Relaxed structures: Fm-3m TiC(100) on I4/mcm Hf2Si(001)

5 cells of TiC(100) on 1 of Hf2Si(001), with [031] along [100]; the film is strained by −4.4% and −4.4% in the plane and +2.2% along its normal. The learned potential PET-MAD placed the film on the substrate, for up to three pairs of terminations. DFT then relaxed up to 6 Å on each side of the interface, with the rest of the substrate held and the rest of the film rigid, and the same atoms of each slab alone.

The interface (30 C, 20 Hf, 10 Si and 30 Ti atoms), relaxed in r2SCAN+rVV10:
90
Lattice="6.5379 0 0 0 6.5379 0 0 0 38.4" pbc="T T F"
Si 6.536 0.005 6.823
Si 3.271 3.27 6.822
Hf 2.174 1.095 7.961
Hf 5.445 2.179 7.967
Hf 1.094 4.365 7.958
Hf 4.362 5.445 7.96
Si 0.001 0 9.272
Si 3.267 3.271 9.272
Hf 4.286 1.019 10.544
Hf 1.018 2.25 10.546
Hf 5.519 4.287 10.545
Hf 2.249 5.52 10.547
Si 0 0 11.857
Si 3.269 3.269 11.857
Hf 2.246 1.023 13.146
Hf 5.515 2.246 13.146
Hf 1.023 4.292 13.146
Hf 4.292 5.515 13.146
Si -0.001 0 14.41
Si 3.268 3.269 14.423
Hf 4.29 1.022 15.706
Hf 1.022 2.247 15.706
Hf 5.514 4.29 15.706
Hf 2.246 5.515 15.707
Si 6.537 6.537 17.009
Si 3.268 3.268 17.054
Hf 2.172 1.053 18.279
Hf 5.482 2.172 18.279
Hf 1.051 4.363 18.279
Hf 4.363 5.484 18.278
C 6.535 6.537 19.261
C 2.612 1.292 20.501
C 5.241 2.614 20.501
C 1.291 3.921 20.501
C 3.919 5.242 20.5
Ti 3.266 3.267 20.614
Ti 4.57 0.667 20.654
Ti 0.665 1.963 20.654
Ti 5.866 4.572 20.654
Ti 1.962 5.868 20.654
C 3.266 3.267 22.724
C 4.582 0.647 22.754
Ti 2.607 1.302 22.8
C 0.646 1.951 22.754
Ti 5.23 2.608 22.8
Ti 1.301 3.926 22.8
C 5.885 4.583 22.754
Ti 3.924 5.232 22.8
C 1.949 5.887 22.754
Ti 6.534 6.536 22.936
Ti 4.561 0.657 25.004
C 2.613 1.308 24.977
Ti 0.655 1.971 25.004
C 5.224 2.615 24.977
Ti 3.265 3.267 24.983
C 1.306 3.919 24.977
Ti 5.875 4.563 25.004
C 3.917 5.226 24.977
Ti 1.969 5.877 25.004
C 6.534 6.536 24.975
C 4.573 0.651 27.2
Ti 2.611 1.306 27.181
C 0.65 1.959 27.2
Ti 5.226 2.614 27.181
C 3.266 3.266 27.2
Ti 1.303 3.921 27.181
C 5.881 4.574 27.2
Ti 3.919 5.229 27.181
C 1.958 5.882 27.2
Ti 6.534 6.536 27.181
Ti 4.572 0.652 29.364
C 2.611 1.305 29.392
Ti 0.65 1.96 29.364
C 5.226 2.612 29.392
Ti 3.265 3.267 29.364
C 1.304 3.92 29.392
Ti 5.88 4.575 29.364
C 3.919 5.228 29.392
Ti 1.957 5.882 29.364
C 6.534 6.535 29.392
Ti 2.611 1.305 31.506
Ti 5.226 2.613 31.506
Ti 1.304 3.92 31.506
Ti 3.919 5.228 31.506
Ti 6.534 6.535 31.506
C 4.573 0.652 31.629
C 0.65 1.96 31.629
C 3.265 3.267 31.629
C 5.88 4.575 31.629
C 1.958 5.883 31.629

The strained slab of Fm-3m TiC(100) alone (30 C and 30 Ti atoms), relaxed in r2SCAN+rVV10:
60
Lattice="6.5379 0 0 0 6.5379 0 0 0 25.6" pbc="T T F"
C 2.609 1.303 7.233
C 5.224 2.611 7.233
C 1.301 3.918 7.233
C 3.916 5.226 7.233
C 6.532 6.534 7.233
Ti 4.57 0.649 7.354
Ti 0.647 1.957 7.354
Ti 3.263 3.264 7.354
Ti 5.878 4.572 7.354
Ti 1.955 5.88 7.354
C 4.57 0.649 9.479
Ti 2.609 1.303 9.521
C 0.647 1.957 9.479
Ti 5.224 2.611 9.521
C 3.263 3.264 9.479
Ti 1.301 3.918 9.521
C 5.878 4.572 9.479
Ti 3.916 5.226 9.521
C 1.955 5.88 9.479
Ti 6.531 6.534 9.521
Ti 4.57 0.649 11.705
C 2.609 1.303 11.687
Ti 0.647 1.957 11.705
C 5.224 2.611 11.687
Ti 3.263 3.264 11.705
C 1.301 3.918 11.687
Ti 5.878 4.572 11.705
C 3.916 5.226 11.687
Ti 1.955 5.88 11.705
C 6.532 6.533 11.687
C 4.571 0.649 13.911
Ti 2.608 1.304 13.893
C 0.648 1.956 13.911
Ti 5.224 2.611 13.893
C 3.263 3.264 13.911
Ti 1.301 3.919 13.893
C 5.878 4.572 13.911
Ti 3.916 5.226 13.893
C 1.956 5.879 13.911
Ti 6.531 6.534 13.893
Ti 4.57 0.65 16.075
C 2.609 1.302 16.104
Ti 0.647 1.957 16.075
C 5.224 2.61 16.104
Ti 3.262 3.265 16.075
C 1.301 3.918 16.104
Ti 5.877 4.572 16.075
C 3.916 5.225 16.104
Ti 1.955 5.88 16.075
C 6.531 6.533 16.104
Ti 2.609 1.303 18.217
Ti 5.224 2.61 18.217
Ti 1.301 3.918 18.217
Ti 3.916 5.225 18.217
Ti 6.532 6.533 18.217
C 4.57 0.65 18.34
C 0.648 1.957 18.34
C 3.263 3.265 18.34
C 5.878 4.572 18.34
C 1.955 5.88 18.34

The interface (30 C, 20 Hf, 10 Si and 30 Ti atoms), relaxed in r2SCAN+rVV10:
90
Lattice="6.5379 0 0 0 6.5379 0 0 0 38.4" pbc="T T F"
Si 3.275 3.272 6.709
Hf 2.204 1.096 7.92
Hf 5.445 2.21 7.927
Hf 1.098 4.335 7.92
Hf 4.327 5.446 7.925
Si 0.001 0 9.118
Si 3.268 3.27 9.18
Hf 4.293 1.018 10.42
Hf 1.019 2.244 10.423
Hf 5.521 4.294 10.422
Hf 2.244 5.521 10.425
Si 0.001 0 11.719
Si 3.271 3.269 11.752
Hf 2.246 1.023 13.025
Hf 5.515 2.246 13.025
Hf 1.023 4.292 13.025
Hf 4.292 5.515 13.025
Si 0 0 14.305
Si 3.269 3.269 14.29
Hf 4.295 1.02 15.59
Hf 1.02 2.241 15.59
Hf 5.517 4.295 15.59
Hf 2.241 5.517 15.59
Si 3.268 3.268 16.779
Si 6.537 -0.001 16.882
Hf 2.147 1 18.222
Hf 5.536 2.147 18.222
Hf 0.999 4.389 18.222
Hf 4.389 5.537 18.223
Si 3.267 3.268 19.125
C 1.959 0.665 20.521
C 5.869 1.96 20.522
C 0.664 4.575 20.521
C 4.574 5.87 20.522
Ti 6.536 6.537 20.689
Ti 3.922 1.299 20.778
Ti 1.298 2.612 20.778
Ti 5.235 3.923 20.779
Ti 2.611 5.236 20.778
C 3.267 3.268 20.941
C 6.535 6.536 22.827
Ti 1.955 0.645 22.949
C 3.923 1.291 22.897
Ti 5.888 1.956 22.949
C 1.29 2.611 22.897
C 5.243 3.924 22.897
Ti 0.644 4.579 22.949
C 2.61 5.244 22.897
Ti 4.578 5.889 22.949
Ti 3.266 3.267 22.952
C 1.956 0.653 25.101
Ti 3.922 1.307 25.122
C 5.88 1.957 25.101
Ti 1.306 2.612 25.122
C 3.266 3.267 25.137
Ti 5.226 3.923 25.122
C 0.652 4.578 25.101
Ti 2.611 5.228 25.122
C 4.577 5.881 25.101
Ti 6.535 6.536 25.135
Ti 1.958 0.652 27.31
C 3.921 1.306 27.328
Ti 5.881 1.959 27.31
C 1.305 2.614 27.328
Ti 3.266 3.267 27.31
C 5.228 3.922 27.328
Ti 0.651 4.574 27.31
C 2.613 5.229 27.328
Ti 4.573 5.882 27.31
C 6.536 6.537 27.328
C 1.958 0.653 29.521
Ti 3.92 1.306 29.493
C 5.881 1.96 29.521
Ti 1.304 2.613 29.493
C 3.266 3.268 29.521
Ti 5.227 3.921 29.493
C 0.651 4.575 29.521
Ti 2.612 5.228 29.493
C 4.574 5.883 29.521
Ti 6.535 6.536 29.493
Ti 1.959 0.652 31.635
Ti 5.881 1.96 31.635
Ti 3.266 3.268 31.635
Ti 0.651 4.575 31.635
Ti 4.574 5.883 31.635
C 3.92 1.306 31.757
C 1.305 2.613 31.757
C 5.228 3.921 31.757
C 2.613 5.228 31.757
C 6.535 6.536 31.757
